Relaxed point defects in NbPO5 (Pna21)

Each is one defect in a periodic cell, named by the atoms that it adds and removes. Nearby atoms may have rearranged, and its site needn't be the most stable one. Unless it was free, the lattice is the bulk crystal's, which may come from another functional.

Nb in place of one O atom (Nb17O79P16, charge +7), loosely relaxed in r2SCAN:
112
Lattice="0 -6.7033 -10.7022 0 6.7033 -10.7022 11.3295 -6.7033 0" pbc="T T T"
Nb 6.429 -4.408 -20.066
O 5.694 -3.523 -18.56
O 0.134 -0.128 -18.637
O 3.148 -2.932 -17.658
P 7.469 -6.44 -17.478
O 8.945 -6.838 -17.424
Nb 4.986 -2.165 -17.405
Nb 10.57 -7.928 -17.31
O 0.752 -2.656 -17.011
O 7.126 -5.515 -16.332
O 1.745 2.047 -16.238
O 4.159 -0.836 -16.088
O 5.461 -3.277 -15.907
O 0.015 -0.193 -15.932
O 10.452 -4.478 -15.007
O 8.166 -3.408 -14.932
Nb 6.461 -4.417 -14.755
P 9.664 -3.2 -14.841
P 3.901 -0.182 -14.741
O 4.614 1.172 -14.698
O 4.945 -5.73 -14.587
Nb 0.684 0.984 -14.593
O 2.397 0.053 -14.543
O 10.1 -9.243 -13.566
O 4.354 -1.042 -13.569
O 1.46 2.561 -13.566
O 9.99 -2.485 -13.543
O 7.431 -5.631 -13.404
O 7.018 0.685 -13.396
O 11.242 -6.6 -13.163
O 1.193 -4.223 -13.21
O 5.846 -3.35 -13.233
O 6.375 -7.565 -12.196
P 1.747 3.181 -12.218
P 7.41 -6.447 -12.132
O 3.214 -3.271 -12.134
Nb 4.924 -2.218 -12.066
Nb 10.513 -8.022 -12.037
O 8.786 -7.132 -11.972
Nb 10.475 -1.322 -11.991
O 8.781 -0.37 -12.028
P 7.342 0.192 -11.988
O 3.226 3.441 -12.025
O 0.928 4.448 -12.006
P 1.733 -3.496 -11.919
O 0.994 -2.17 -11.9
O 6.4 -0.955 -11.64
O 1.288 2.151 -11.13
O 7.264 1.301 -10.959
O 7.151 -5.568 -10.906
O 4.004 -7.6 -10.804
O 11.258 -0.068 -10.759
O 9.912 -9.343 -10.654
O 1.422 -4.38 -10.746
O 9.822 -2.536 -10.631
O 5.678 -9.797 -10.543
O 11.19 -6.904 -10.51
O 5.523 -3.245 -10.549
O 3.818 -1.051 -10.512
O 4.804 1.075 -9.56
Nb 0.522 1.257 -9.629
P 3.914 -6.912 -9.456
O 4.674 -5.584 -9.503
Nb 0.675 -5.752 -9.378
O 10.131 -4.616 -9.368
Nb 6.303 -4.507 -9.448
P 3.877 -0.097 -9.378
P 9.641 -9.97 -9.306
P 9.455 -3.217 -9.304
O 2.437 -6.574 -9.225
O 7.964 -3.414 -9.232
O 10.387 -11.27 -9.129
O 8.158 -10.121 -9.076
O 2.426 0.459 -8.975
O 1.303 2.807 -8.422
O 4.466 -7.738 -8.315
O 10.188 -8.969 -8.195
O 7.086 -5.812 -8.054
O 1.529 -4.193 -8.056
O 9.965 -2.43 -8.135
O 7.168 0.843 -8.136
O 5.521 -3.42 -7.877
O 4.037 -0.733 -7.936
O 0.38 0.102 -7.84
P 1.761 3.208 -7.047
Nb 2.229 -0.026 -6.9
Nb 10.456 -7.762 -6.765
O 8.939 -6.677 -6.658
P 7.338 -6.459 -6.724
P 2.09 -3.913 -6.734
O 6.733 -7.856 -6.634
O 2.97 -2.716 -6.634
Nb 5.118 -2.21 -6.597
O 6.629 -1.035 -6.61
O 1.954 1.759 -6.26
O 0.885 -0.728 -5.681
O 6.977 -5.6 -5.552
O 3.782 -0.531 -5.515
O 10.043 -8.962 -5.334
O 9.551 -2.37 -5.307
O 5.537 -3.168 -5.11
O 10.552 -4.475 -4.428
P 9.586 -3.284 -4.11
P 3.914 -0.125 -3.992
Nb 6.346 -4.569 -3.873
O 8.196 -3.812 -3.848
O 2.523 0.468 -3.703
Nb 0.723 1.16 -3.744
O 4.173 -1.307 -3.113
O 11.175 -6.749 -2.786
O 5.813 -3.487 -2.46
Nb 4.922 -2.193 -1.333

Nb in place of one O atom (Nb17O79P16, charge +2, atomic moments summing to 0.9 μB), relaxed in r2SCAN:
112
Lattice="0 -6.7033 -10.7022 0 6.7033 -10.7022 11.3295 -6.7033 0" pbc="T T T"
Nb 6.375 -4.454 -20.132
O 4.33 -1.237 -19.135
O 11.257 -6.879 -18.879
O 5.753 -3.568 -18.572
O 0.82 -2.509 -17.583
P 7.384 -6.537 -17.517
Nb 4.989 -2.189 -17.469
Nb 10.62 -7.879 -17.392
O 3.222 -3.127 -17.42
O 8.853 -6.923 -17.327
P 1.796 -3.645 -17.258
O 7.042 -5.515 -16.44
O 4.143 -0.802 -16.212
O 0.158 0.086 -16.217
O 5.578 -3.16 -15.914
O 10.05 -8.95 -15.766
O 1.59 -4.152 -15.838
O 8.151 -3.433 -14.863
O 4.854 -5.659 -14.756
Nb 6.447 -4.451 -14.839
P 3.933 -0.22 -14.827
Nb 0.737 1.154 -14.753
O 10.373 -4.498 -14.704
O 2.477 0.228 -14.684
O 4.809 1.026 -14.669
P 9.628 -3.167 -14.566
O 4.255 -1.203 -13.717
O 11.232 -6.879 -13.545
O 7.334 -5.778 -13.527
O 9.873 -9.373 -13.316
O 5.826 -3.498 -13.257
O 9.783 -2.597 -13.174
O 1.31 2.197 -13.075
O 1.139 -4.4 -13.038
O 6.496 -7.703 -12.156
P 7.428 -6.496 -12.2
O 3.223 -3.28 -12.203
O 3.243 3.449 -12.16
Nb 10.601 -7.92 -12.138
Nb 4.955 -2.287 -12.138
O 6.524 -1.039 -12.071
P 7.419 0.198 -12.127
O 8.856 -7.011 -12.036
O 1.01 -2.179 -11.966
Nb 10.634 -1.133 -11.973
P 1.756 3.145 -11.979
O 0.972 4.451 -12.038
P 1.74 -3.525 -11.941
O 8.873 -0.23 -11.923
O 7.106 -5.576 -11.023
O 7.041 1.179 -11.036
O 4.003 -7.584 -10.91
O 0.168 -6.562 -10.873
O 11.289 -6.535 -10.836
O 4.077 -0.993 -10.715
O 5.598 -9.854 -10.584
O 1.578 -4.182 -10.583
O 5.548 -3.288 -10.599
O 1.549 2.515 -10.59
O 9.983 -9.005 -10.482
O 10.032 -2.222 -10.358
P 3.916 -6.972 -9.527
Nb 6.383 -4.548 -9.47
O 8.048 -3.467 -9.5
P 3.894 -0.158 -9.487
O 4.674 1.138 -9.545
Nb 0.574 1.172 -9.457
O 10.354 -11.248 -9.432
O 4.819 -5.731 -9.448
O 8.115 -10.211 -9.347
P 9.615 -9.921 -9.343
O 2.485 -6.505 -9.251
Nb 0.75 -5.562 -9.317
O 2.379 0.13 -9.274
O 10.348 -4.394 -9.207
P 9.503 -3.101 -9.248
O 7.141 0.72 -8.205
O 7.304 -5.746 -8.094
O 4.14 -0.868 -8.136
O 0.137 -0.152 -8.083
O 9.967 -9.26 -7.999
O 5.534 -3.454 -7.946
O 9.589 -2.444 -7.895
O 1.253 -4.345 -7.767
O 1.609 1.863 -7.527
Nb 2.041 -0.398 -7.088
O 6.64 -7.775 -6.805
P 7.561 -6.527 -6.793
O 2.758 -2.558 -6.817
Nb 4.918 -2.275 -6.696
Nb 10.828 -8.122 -6.635
O 9.012 -6.922 -6.642
P 1.357 -3.316 -6.613
O 6.49 -1.087 -6.589
O 7.097 -5.624 -5.63
O 3.701 -0.61 -5.537
O 0.685 -0.024 -5.545
O 1.491 -4.115 -5.285
O 5.363 -3.283 -5.211
O 10.179 -8.901 -4.907
O 10.337 -4.567 -4.171
O 8.099 -3.48 -4.164
Nb 6.425 -4.556 -4.065
P 3.876 -0.125 -4.069
P 9.599 -3.234 -4.011
Nb 0.719 1.124 -3.904
O 2.52 0.362 -3.566
O 4.349 -1.253 -3.174
O 11.146 -6.887 -2.881
O 7.314 -5.853 -2.804
O 5.84 -3.519 -2.558
Nb 4.954 -2.251 -1.457

Nb in place of one O atom (Nb17O79P16, charge +4, atomic moments summing to 0.9 μB), relaxed in r2SCAN:
112
Lattice="0 -6.7033 -10.7022 0 6.7033 -10.7022 11.3295 -6.7033 0" pbc="T T T"
Nb 6.39 -4.456 -20.135
O 4.324 -1.212 -19.106
O 11.272 -6.878 -18.876
O 5.724 -3.576 -18.587
O 0.805 -2.539 -17.595
P 7.391 -6.539 -17.511
Nb 4.969 -2.212 -17.464
Nb 10.611 -7.881 -17.398
O 3.207 -3.138 -17.403
O 8.868 -6.908 -17.345
O 7.047 -5.533 -16.42
O 4.187 -0.803 -16.194
O 0.167 0.083 -16.223
O 1.569 -4.222 -15.865
O 5.567 -3.195 -15.929
O 10.061 -8.971 -15.787
O 8.14 -3.404 -14.878
Nb 6.456 -4.46 -14.836
O 10.362 -4.492 -14.778
P 3.934 -0.203 -14.826
Nb 0.747 1.179 -14.796
O 4.88 -5.674 -14.678
O 2.485 0.285 -14.746
P 9.619 -3.177 -14.6
O 4.829 1.018 -14.621
O 4.171 -1.186 -13.692
O 11.238 -6.852 -13.542
O 7.362 -5.726 -13.496
O 9.906 -9.407 -13.344
O 5.819 -3.45 -13.285
O 9.841 -2.582 -13.238
O 1.297 2.219 -13.101
O 1.117 -4.409 -13.038
Nb 10.591 -7.938 -12.192
O 6.464 -7.671 -12.183
P 7.432 -6.494 -12.196
O 3.218 -3.31 -12.211
Nb 4.934 -2.271 -12.17
O 8.848 -7.057 -12.06
O 6.466 -0.996 -12.076
P 7.425 0.193 -12.116
O 3.251 3.41 -12.115
O 1.013 -2.18 -11.989
Nb 10.639 -1.151 -11.952
P 1.758 3.137 -11.992
O 0.996 4.454 -12
P 1.738 -3.521 -11.933
O 8.858 -0.31 -11.918
O 7.14 -5.607 -10.989
O 7.091 1.179 -11.014
O 3.992 -7.594 -10.887
O 0.115 -6.551 -10.869
O 11.279 -6.563 -10.811
O 5.626 -9.835 -10.582
O 1.55 -4.19 -10.592
O 5.569 -3.307 -10.646
O 4.076 -1.079 -10.62
O 1.511 2.459 -10.605
O 10.007 -8.993 -10.464
O 10.079 -2.327 -10.39
O 4.662 1.166 -9.649
P 3.908 -6.962 -9.508
O 4.807 -5.72 -9.455
Nb 6.363 -4.532 -9.506
O 8.058 -3.493 -9.495
P 3.931 -0.138 -9.478
Nb 0.57 1.161 -9.484
O 10.361 -11.208 -9.342
O 8.108 -10.196 -9.347
P 9.602 -9.896 -9.337
O 2.472 -6.496 -9.253
Nb 0.746 -5.555 -9.299
P 9.51 -3.138 -9.247
O 2.398 0.11 -9.211
O 10.347 -4.455 -9.139
O 7.11 0.72 -8.192
O 7.277 -5.742 -8.088
O 0.268 -0.326 -8.057
O 9.858 -9.191 -7.963
O 5.507 -3.411 -7.973
O 4.197 -0.698 -8.044
O 9.604 -2.435 -7.92
O 1.281 -4.315 -7.784
O 1.622 1.836 -7.536
Nb 2.207 -0.3 -7.076
O 2.701 -2.423 -6.858
O 6.669 -7.814 -6.804
P 7.451 -6.5 -6.79
P 1.319 -3.26 -6.654
Nb 4.956 -2.27 -6.675
Nb 10.585 -7.982 -6.648
O 8.979 -6.873 -6.643
O 6.532 -1.111 -6.571
P 1.783 3.047 -6.56
O 7.064 -5.64 -5.606
O 0.816 -0.213 -5.631
O 3.747 -0.571 -5.517
O 1.457 -4.037 -5.317
O 5.354 -3.296 -5.211
O 10.125 -8.9 -4.998
O 10.353 -4.603 -4.205
O 8.113 -3.501 -4.182
Nb 6.424 -4.54 -4
P 9.613 -3.267 -4.042
P 3.899 -0.13 -4.03
Nb 0.748 1.128 -3.84
O 2.531 0.364 -3.56
O 4.319 -1.288 -3.161
O 11.169 -6.908 -2.904
O 7.356 -5.839 -2.786
O 5.851 -3.505 -2.539
Nb 4.94 -2.232 -1.415

Nb in place of one O atom (Nb17O79P16, charge +6, atomic moments summing to 0.6 μB), loosely relaxed in r2SCAN:
112
Lattice="0 -6.7033 -10.7022 0 6.7033 -10.7022 11.3295 -6.7033 0" pbc="T T T"
Nb 6.471 -4.44 -20.083
O 0.08 -0.28 -18.822
O 5.722 -3.543 -18.589
O 3.187 -2.971 -17.691
O 8.94 -6.932 -17.46
P 7.474 -6.509 -17.463
Nb 5.002 -2.179 -17.46
Nb 10.641 -7.947 -17.337
O 0.839 -2.648 -16.957
O 7.164 -5.579 -16.307
O 0.117 0.038 -16.189
O 4.246 -0.853 -16.106
O 5.489 -3.305 -15.964
O 9.78 -8.914 -15.817
O 10.336 -4.504 -14.905
O 8.1 -3.38 -14.867
Nb 6.424 -4.442 -14.778
P 3.905 -0.188 -14.785
O 2.429 0.216 -14.777
P 9.595 -3.203 -14.696
Nb 0.7 1.105 -14.738
O 4.874 -5.696 -14.615
O 4.725 1.09 -14.613
O 4.133 -1.097 -13.587
O 10.015 -9.42 -13.408
O 11.272 -6.748 -13.405
O 7.359 -5.645 -13.395
O 9.925 -2.572 -13.369
O 1.398 2.468 -13.418
O 1.2 -4.352 -13.259
O 5.784 -3.332 -13.285
O 3.214 -3.352 -12.156
P 1.769 3.2 -12.153
Nb 10.59 -7.997 -12.124
O 6.464 -7.61 -12.115
P 7.455 -6.449 -12.117
Nb 4.859 -2.236 -12.109
O 3.261 3.442 -12.063
O 8.865 -7.062 -12.021
P 1.714 -3.585 -12.016
O 1.011 -2.232 -12.02
P 7.357 0.18 -12.024
O 0.98 4.492 -12.004
Nb 10.511 -1.299 -11.882
O 8.743 -0.482 -11.926
O 6.293 -0.887 -11.806
O 7.269 1.263 -10.965
O 1.353 2.266 -10.973
O 7.209 -5.563 -10.892
O 4.027 -7.602 -10.839
O 1.411 -4.371 -10.764
O 9.981 -9.206 -10.582
O 5.584 -3.238 -10.613
O 0.011 -0.147 -10.641
O 5.686 -9.837 -10.549
O 3.83 -1.102 -10.46
O 10.003 -2.501 -10.429
O 4.82 1.083 -9.65
Nb 0.559 1.23 -9.589
P 3.935 -6.907 -9.495
O 4.73 -5.599 -9.538
Nb 6.324 -4.481 -9.471
P 3.926 -0.088 -9.382
P 9.659 -9.917 -9.3
O 2.464 -6.545 -9.274
Nb 0.719 -5.675 -9.343
O 10.122 -4.71 -9.344
O 7.996 -3.401 -9.261
O 8.166 -10.147 -9.156
P 9.5 -3.286 -9.214
O 10.401 -11.228 -9.144
O 2.478 0.457 -8.953
O 4.463 -7.749 -8.352
O 1.253 2.75 -8.335
O 10.061 -8.985 -8.089
O 7.141 -5.76 -8.053
O 7.131 0.787 -8.111
O 1.467 -4.321 -7.927
O 5.447 -3.37 -7.936
O 9.94 -2.647 -7.928
O 4.158 -0.626 -7.91
O 0.458 -0.107 -7.858
P 1.8 3.141 -6.984
O 2.504 -2.267 -6.893
Nb 2.258 -0.134 -6.934
P 7.369 -6.475 -6.753
O 6.758 -7.871 -6.73
P 1.44 -3.423 -6.721
Nb 10.478 -7.823 -6.632
O 8.965 -6.71 -6.641
Nb 5.055 -2.207 -6.608
O 6.615 -1.099 -6.555
O 2.033 1.711 -6.244
O 6.973 -5.66 -5.561
O 3.759 -0.591 -5.466
O 0.728 -0.408 -5.497
O 1.522 -4.11 -5.394
O 10.019 -8.93 -5.151
O 5.414 -3.244 -5.158
O 10.547 -4.501 -4.423
O 8.184 -3.735 -4.059
P 9.633 -3.29 -4.073
P 3.897 -0.15 -3.957
Nb 6.39 -4.568 -3.913
Nb 0.67 0.982 -3.832
O 2.5 0.332 -3.575
O 4.302 -1.31 -3.102
O 11.057 -6.822 -2.81
O 7.218 -5.948 -2.728
O 5.885 -3.484 -2.49
Nb 4.979 -2.211 -1.338
O 11.274 -6.664 -0.108

P in place of one O atom (Nb16O79P17, charge +1), loosely relaxed in r2SCAN:
112
Lattice="0 -6.7033 -10.7022 0 6.7033 -10.7022 11.3295 -6.7033 0" pbc="T T T"
Nb 6.339 -4.484 -20.042
O 4.271 -1.102 -18.953
O 5.707 -3.51 -18.523
O 0.444 0.571 -18.176
O 8.913 -6.871 -17.407
P 7.417 -6.507 -17.45
O 0.967 -2.23 -17.392
Nb 10.611 -7.863 -17.273
O 3.235 -3.217 -17.265
Nb 4.951 -2.215 -17.344
P 1.638 1.155 -17.125
O 7.104 -5.541 -16.322
O 9.665 -2.471 -16.138
O 4.056 -0.856 -16.093
O 11.167 -6.959 -15.779
O 5.66 -3.156 -15.836
O 4.76 -5.612 -14.758
O 10.52 -4.387 -14.834
P 9.61 -3.15 -14.788
Nb 6.406 -4.494 -14.687
P 3.937 -0.252 -14.711
O 4.826 0.986 -14.62
Nb 0.744 1.116 -14.583
O 8.181 -3.596 -14.525
O 2.499 0.212 -14.449
O 10.02 -8.984 -13.66
O 10.062 -2.219 -13.664
O 1.52 -4.077 -13.586
O 4.29 -1.264 -13.642
O 7.186 -5.941 -13.47
O 1.508 2.596 -13.492
O 0.032 0.068 -13.205
O 5.765 -3.576 -13.149
P 1.751 -3.559 -12.183
P 7.413 -6.502 -12.082
O 6.567 -1.064 -12.072
P 7.419 0.205 -12.091
P 1.749 3.169 -12.089
Nb 10.599 -7.893 -11.966
O 8.873 -6.95 -11.981
Nb 4.965 -2.262 -12.003
Nb 10.625 -1.143 -12.042
O 3.236 3.477 -11.979
O 0.978 4.483 -11.98
O 6.546 -7.747 -11.904
O 3.229 -3.286 -11.941
O 0.954 -2.284 -11.946
O 8.889 -0.226 -11.949
O 1.275 -4.633 -11.18
O 7.128 -5.488 -10.987
O 1.329 2.186 -11.012
O 7.049 1.124 -10.942
O 9.777 -9.321 -10.791
O 9.84 -2.565 -10.814
O 4.106 -0.857 -10.804
O 4.05 -7.567 -10.749
O 5.586 -9.885 -10.505
O 11.21 -6.876 -10.496
O 5.632 -3.16 -10.476
O 11.231 -0.221 -10.39
Nb 0.734 -5.521 -9.509
P 9.558 -9.916 -9.407
P 3.937 -6.876 -9.404
O 4.815 -5.627 -9.387
P 9.642 -3.11 -9.409
P 3.918 -0.202 -9.449
O 4.691 1.116 -9.408
O 10.333 -11.237 -9.326
O 2.475 -6.398 -9.282
Nb 6.447 -4.465 -9.332
O 10.434 -4.415 -9.268
O 2.433 0.138 -9.302
Nb 0.716 1.123 -9.33
O 8.078 -10.23 -9.244
O 8.162 -3.461 -9.235
O 1.527 -3.732 -8.667
O 10.072 -2.1 -8.356
O 9.987 -8.948 -8.316
O 4.37 -1.1 -8.311
O 7.233 -5.872 -8.113
O 7.125 0.792 -8.107
O 1.585 2.525 -8.129
O 5.786 -3.512 -7.821
O 0.116 0.131 -7.819
P 1.754 -3.526 -7.174
O 3.186 -3.122 -6.825
P 1.756 3.157 -6.756
Nb 10.606 -7.869 -6.689
P 7.427 -6.488 -6.739
Nb 4.964 -2.216 -6.684
O 6.576 -7.753 -6.635
O 8.905 -6.873 -6.642
O 0.839 -2.417 -6.633
O 6.621 -1.1 -6.575
O 1.289 2.209 -5.659
O 7.079 -5.523 -5.621
O 9.813 -2.587 -5.47
O 4.089 -0.866 -5.426
O 5.476 -3.252 -5.163
O 11.29 -6.943 -5.141
P 9.578 -3.199 -4.071
P 3.924 -0.189 -4.079
Nb 6.374 -4.477 -3.988
O 10.325 -4.527 -4.025
O 8.077 -3.452 -3.985
Nb 0.7 1.109 -4.031
O 2.454 0.215 -3.93
O 4.306 -1.104 -2.927
O 7.29 -5.804 -2.732
O 5.75 -3.477 -2.487
O 0.095 0.207 -2.424
Nb 4.941 -2.205 -1.306

P in place of one O atom (Nb16O79P17, charge +3), loosely relaxed in r2SCAN:
112
Lattice="0 -6.7033 -10.7022 0 6.7033 -10.7022 11.3295 -6.7033 0" pbc="T T T"
O 5.64 -3.252 -21.256
Nb 6.318 -4.531 -20.029
O 4.216 -1.07 -18.948
O 5.653 -3.498 -18.569
O 0.392 0.332 -18.457
Nb 10.568 -7.887 -17.473
O 8.906 -6.91 -17.381
P 7.376 -6.546 -17.414
P 1.781 -3.536 -17.434
O 0.92 -2.244 -17.416
Nb 4.985 -2.175 -17.371
P 1.553 0.662 -17.34
O 3.225 -3.131 -17.227
O 7.15 -5.561 -16.29
O 0.434 0.242 -16.184
O 9.638 -2.48 -16.078
O 4.148 -0.805 -16.081
O 10.004 -8.92 -15.968
O 5.708 -3.158 -15.911
O 4.743 -5.647 -14.832
O 10.473 -4.459 -14.824
P 9.616 -9.811 -14.739
Nb 6.365 -4.5 -14.715
P 9.579 -3.196 -14.748
P 3.949 -0.156 -14.732
O 2.572 0.571 -14.738
O 8.155 -3.611 -14.465
O 4.989 0.94 -14.522
Nb 0.736 1.178 -14.373
O 1.449 -3.96 -13.655
O 10.112 -2.308 -13.625
O 3.967 -1.153 -13.598
O 9.993 -9.055 -13.494
O 7.122 -5.9 -13.445
O 5.665 -3.495 -13.263
O 1.43 2.634 -13.332
O 0.107 -0.01 -13.232
P 1.732 -3.487 -12.251
O 6.44 -0.936 -12.278
P 7.411 -6.491 -12.086
Nb 4.917 -2.204 -12.074
Nb 10.613 -1.146 -12.065
P 7.425 0.227 -12.11
O 8.9 -6.886 -12.042
O 3.204 -3.258 -11.999
O 6.623 -7.788 -11.928
O 0.936 -2.24 -11.89
O 8.822 -0.388 -11.917
P 1.768 3.259 -11.948
O 3.268 3.458 -11.928
O 1.062 4.606 -11.932
Nb 10.522 -7.943 -11.832
O 1.265 -4.609 -11.281
O 7.134 -5.528 -10.952
O 7.066 1.066 -10.904
O 1.293 2.315 -10.867
O 4.153 -7.583 -10.756
O 9.969 -2.65 -10.787
O 9.691 -9.259 -10.681
O 4.111 -0.918 -10.738
O 5.666 -3.155 -10.601
O 11.175 -6.803 -10.519
O 11.164 -0.225 -10.428
Nb 0.756 -5.504 -9.674
O 10.347 -11.251 -9.392
P 3.945 -6.879 -9.438
O 2.472 -6.418 -9.422
O 4.798 -5.609 -9.375
Nb 6.398 -4.43 -9.376
P 9.615 -3.189 -9.43
P 3.886 -0.243 -9.404
O 2.405 0.15 -9.354
O 4.684 1.058 -9.355
P 9.532 -9.966 -9.32
O 8.128 -3.403 -9.285
Nb 0.728 1.121 -9.249
O 8.071 -10.291 -9.143
O 10.375 -4.466 -9.114
O 1.525 -3.944 -8.516
O 10.015 -2.13 -8.328
O 10.015 -9.039 -8.228
O 4.218 -1.124 -8.218
O 7.28 -5.763 -8.104
O 7.113 0.748 -8.073
O 1.612 2.523 -8.101
O 5.72 -3.447 -7.891
O 0.186 0.022 -7.812
P 1.715 -3.717 -7.013
P 7.477 -6.467 -6.78
O 6.611 -7.728 -6.737
O 8.953 -6.899 -6.701
O 3.161 -3.355 -6.689
Nb 10.611 -7.93 -6.629
Nb 4.89 -2.267 -6.638
O 0.802 -2.613 -6.483
O 6.564 -1.121 -6.517
O 1.323 2.207 -5.651
O 7.171 -5.57 -5.594
O 3.966 -0.95 -5.38
O 5.492 -3.324 -5.195
O 11.317 -6.943 -5.147
O 10.333 -4.439 -4.162
O 8.119 -3.324 -4.136
P 3.883 -0.209 -4.056
Nb 6.483 -4.476 -4.004
Nb 0.686 1.137 -4.028
O 2.427 0.25 -3.85
O 4.296 -1.088 -2.89
O 7.49 -5.655 -2.686
O 11.32 -6.457 -2.453
O 5.804 -3.447 -2.547
Nb 5.001 -2.225 -1.327

P in place of one O atom (Nb16O79P17, charge +5), loosely relaxed in r2SCAN:
112
Lattice="0 -6.7033 -10.7022 0 6.7033 -10.7022 11.3295 -6.7033 0" pbc="T T T"
Nb 6.314 -4.406 -20.113
O 11.034 -6.813 -19.069
O 4.103 -1.239 -18.984
O 5.732 -3.441 -18.586
O 9.016 -6.82 -17.798
P 7.394 -6.459 -17.487
O 1.066 -2.328 -17.433
Nb 4.949 -2.219 -17.35
O 3.306 -3.385 -17.164
Nb 10.861 -7.989 -17.138
O 7.351 -5.561 -16.304
O 9.871 -2.731 -16.348
O 9.864 -9.178 -16.065
O 3.878 -0.953 -16.127
O 1.434 2.411 -16.126
O 0.151 -0.073 -16.02
O 5.672 -3.185 -15.899
P 9.581 -3.328 -15.004
O 4.858 0.968 -14.88
O 4.795 -5.651 -14.766
O 10.319 -4.628 -14.778
P 3.924 -0.238 -14.797
Nb 6.384 -4.471 -14.674
O 8.118 -3.447 -14.701
O 2.516 0.334 -14.509
Nb 0.81 1.243 -14.499
O 10.134 -2.318 -13.906
O 10.031 -8.923 -13.605
O 4.32 -1.141 -13.647
O 7.306 -5.827 -13.483
O 1.419 -4.213 -13.407
O 1.342 2.713 -13.346
O 5.783 -3.509 -13.205
O 0.098 0.144 -13.202
Nb 10.507 -1.317 -12.393
O 6.572 -7.814 -12.195
P 7.392 -6.527 -12.146
P 1.757 -3.492 -12.131
O 8.931 -0.226 -12.055
P 7.437 0.222 -12.087
Nb 10.576 -7.842 -11.95
O 3.233 -3.21 -12.031
Nb 4.97 -2.191 -12.019
O 6.617 -1.07 -11.992
O 8.864 -6.916 -11.934
O 0.953 -2.222 -11.948
P 1.703 3.268 -11.95
O 3.181 3.546 -11.92
O 0.914 4.576 -11.787
O 6.917 -5.666 -10.991
O 1.396 -4.433 -10.901
O 7.151 1.139 -10.923
O 1.326 2.242 -10.904
O 9.788 -9.29 -10.806
O 4.091 -7.538 -10.798
O 9.825 -2.425 -10.818
O 4.118 -0.854 -10.789
O 5.647 -9.834 -10.587
O 11.187 -6.821 -10.482
O 5.521 -3.249 -10.539
O 8.085 -3.616 -9.524
P 9.515 -3.185 -9.542
O 4.66 1.171 -9.464
O 10.403 -11.222 -9.388
P 9.581 -9.887 -9.423
P 3.855 -6.986 -9.419
Nb 6.296 -4.572 -9.397
P 3.939 -0.176 -9.438
O 2.332 -6.558 -9.325
Nb 0.893 -5.282 -9.274
O 2.424 0.094 -9.29
Nb 0.765 1.111 -9.321
O 8.131 -10.242 -9.204
O 4.644 -5.678 -9.239
O 10.485 -4.267 -9.2
P 9.445 -0.384 -8.72
O 9.646 -2.04 -8.38
O 10.128 -8.965 -8.349
O 4.425 -1.047 -8.295
O 7.254 -5.85 -8.136
O 7.02 0.807 -8.119
O 1.684 2.437 -8.103
O 1.456 -4.221 -7.894
O 5.826 -3.481 -7.886
O 0.028 0.233 -7.789
P 7.412 -6.456 -6.757
Nb 10.601 -7.825 -6.709
O 8.835 -7.034 -6.658
O 3.311 -3.2 -6.693
Nb 5.056 -2.204 -6.708
O 1.062 -2.111 -6.655
P 1.867 3.007 -6.726
O 6.431 -7.622 -6.61
P 1.83 -3.401 -6.559
O 6.767 -1.117 -6.561
O 7.226 -5.452 -5.64
O 1.242 2.17 -5.628
O 4.113 -0.835 -5.506
O 5.609 -3.185 -5.185
O 11.154 -6.935 -5.063
P 3.914 -0.198 -4.151
Nb 6.385 -4.5 -4.036
O 10.337 -4.482 -3.987
P 9.567 -3.178 -3.967
O 2.438 0.236 -4.019
Nb 0.684 1.083 -4.011
O 8.083 -3.413 -3.907
O 4.209 -1.144 -3
O 7.228 -5.824 -2.733
O 5.612 -3.57 -2.54
O 0.117 0.138 -2.333
Nb 4.928 -2.205 -1.428
